Relaxed structures: Ta(110) on Ti2N(110) (anti-rutile structure)

The metal film is strained to fit the substrate, and the learned potential PET-MAD placed it. DFT then relaxed the substrate's upper half and the film's two nearest planes, with the rest of the film rigid.

The substrate's slab alone (24 N and 48 Ti atoms), relaxed in r2SCAN+rVV10:
72
Lattice="-6.9649 0 0 0 -12.0743 0 0 0 29.4233" pbc="T T F"
Ti -3.482 -9.058 5.5
Ti -3.482 -6.04 5.5
Ti -3.482 -3.021 5.5
Ti -3.482 -0.003 5.5
N -0.001 -9.058 6.722
N -0.001 -6.039 6.722
N -0.001 -3.02 6.722
N -0.001 -0.002 6.722
Ti -5.59 -10.567 6.793
N -3.484 -10.567 6.791
Ti -1.378 -10.567 6.791
Ti -5.59 -7.548 6.793
N -3.484 -7.548 6.791
Ti -1.378 -7.548 6.791
Ti -5.59 -4.53 6.793
N -3.484 -4.53 6.791
Ti -1.378 -4.529 6.791
Ti -5.59 -1.511 6.793
N -3.484 -1.511 6.791
Ti -1.378 -1.511 6.791
Ti -3.483 -9.057 8.202
Ti -3.483 -6.038 8.202
Ti -3.483 -3.02 8.202
Ti -3.483 -0.001 8.202
Ti -0.001 -9.056 8.864
Ti -0.001 -6.037 8.864
Ti -0.001 -3.019 8.864
Ti -0.001 0 8.864
Ti -4.898 -10.565 10.272
Ti -2.067 -10.565 10.272
N 0 -10.565 10.272
N -3.482 -9.056 10.272
Ti -4.898 -7.546 10.272
Ti -2.067 -7.546 10.272
N 0 -7.546 10.272
N -3.482 -6.037 10.272
Ti -4.898 -4.528 10.272
Ti -2.067 -4.528 10.272
N 0 -4.528 10.272
N -3.482 -3.019 10.272
Ti -4.898 -1.509 10.272
Ti -2.067 -1.509 10.272
N 0 -1.509 10.272
N -3.482 0 10.272
Ti 0 -9.056 11.679
Ti 0 -6.037 11.679
Ti 0 -3.019 11.679
Ti 0 0 11.679
Ti -3.483 -9.057 12.34
Ti -3.483 -6.038 12.34
Ti -3.483 -3.02 12.34
Ti -3.483 -0.001 12.34
N -3.482 -10.567 13.75
N -3.482 -7.548 13.75
N -3.482 -4.53 13.75
N -3.482 -1.511 13.75
Ti -5.588 -10.567 13.752
Ti -1.377 -10.567 13.753
N 0 -9.057 13.821
Ti -5.588 -7.548 13.752
Ti -1.377 -7.548 13.753
N 0 -6.039 13.821
Ti -5.588 -4.53 13.752
Ti -1.377 -4.529 13.753
N 0 -3.02 13.821
Ti -5.588 -1.511 13.752
Ti -1.377 -1.511 13.753
N 0 -0.002 13.821
Ti -3.483 -9.058 15.042
Ti -3.483 -6.04 15.042
Ti -3.483 -3.021 15.042
Ti -3.483 -0.002 15.042

The strained film alone (44 Ta atoms), relaxed in r2SCAN+rVV10:
44
Lattice="-6.9649 0 0 0 -12.0743 0 0 0 29.4233" pbc="T T F"
Ta -3.449 -11.568 17.397
Ta -0.917 -10.471 17.397
Ta -5.349 -9.373 17.397
Ta -2.816 -8.275 17.397
Ta -0.283 -7.178 17.397
Ta -4.716 -6.08 17.397
Ta -2.183 -4.982 17.397
Ta -6.615 -3.885 17.397
Ta -4.082 -2.787 17.397
Ta -1.55 -1.689 17.397
Ta -5.982 -0.592 17.397
Ta -5.665 -11.02 19.629
Ta -3.132 -9.922 19.629
Ta -0.6 -8.824 19.629
Ta -5.032 -7.727 19.629
Ta -2.499 -6.629 19.629
Ta -6.932 -5.531 19.629
Ta -4.399 -4.434 19.629
Ta -1.866 -3.336 19.629
Ta -6.298 -2.238 19.629
Ta -3.766 -1.141 19.629
Ta -1.233 -0.043 19.629
Ta -3.448 -11.57 21.945
Ta -0.916 -10.472 21.945
Ta -5.348 -9.374 21.945
Ta -2.815 -8.277 21.945
Ta -0.282 -7.179 21.945
Ta -4.715 -6.081 21.945
Ta -2.182 -4.984 21.945
Ta -6.614 -3.886 21.945
Ta -4.081 -2.788 21.945
Ta -1.549 -1.691 21.945
Ta -5.981 -0.593 21.945
Ta -5.664 -11.021 24.275
Ta -3.132 -9.923 24.275
Ta -0.599 -8.826 24.275
Ta -5.031 -7.728 24.275
Ta -2.499 -6.63 24.275
Ta -6.931 -5.533 24.275
Ta -4.398 -4.435 24.275
Ta -1.865 -3.337 24.275
Ta -6.298 -2.24 24.275
Ta -3.765 -1.142 24.275
Ta -1.232 -0.044 24.275
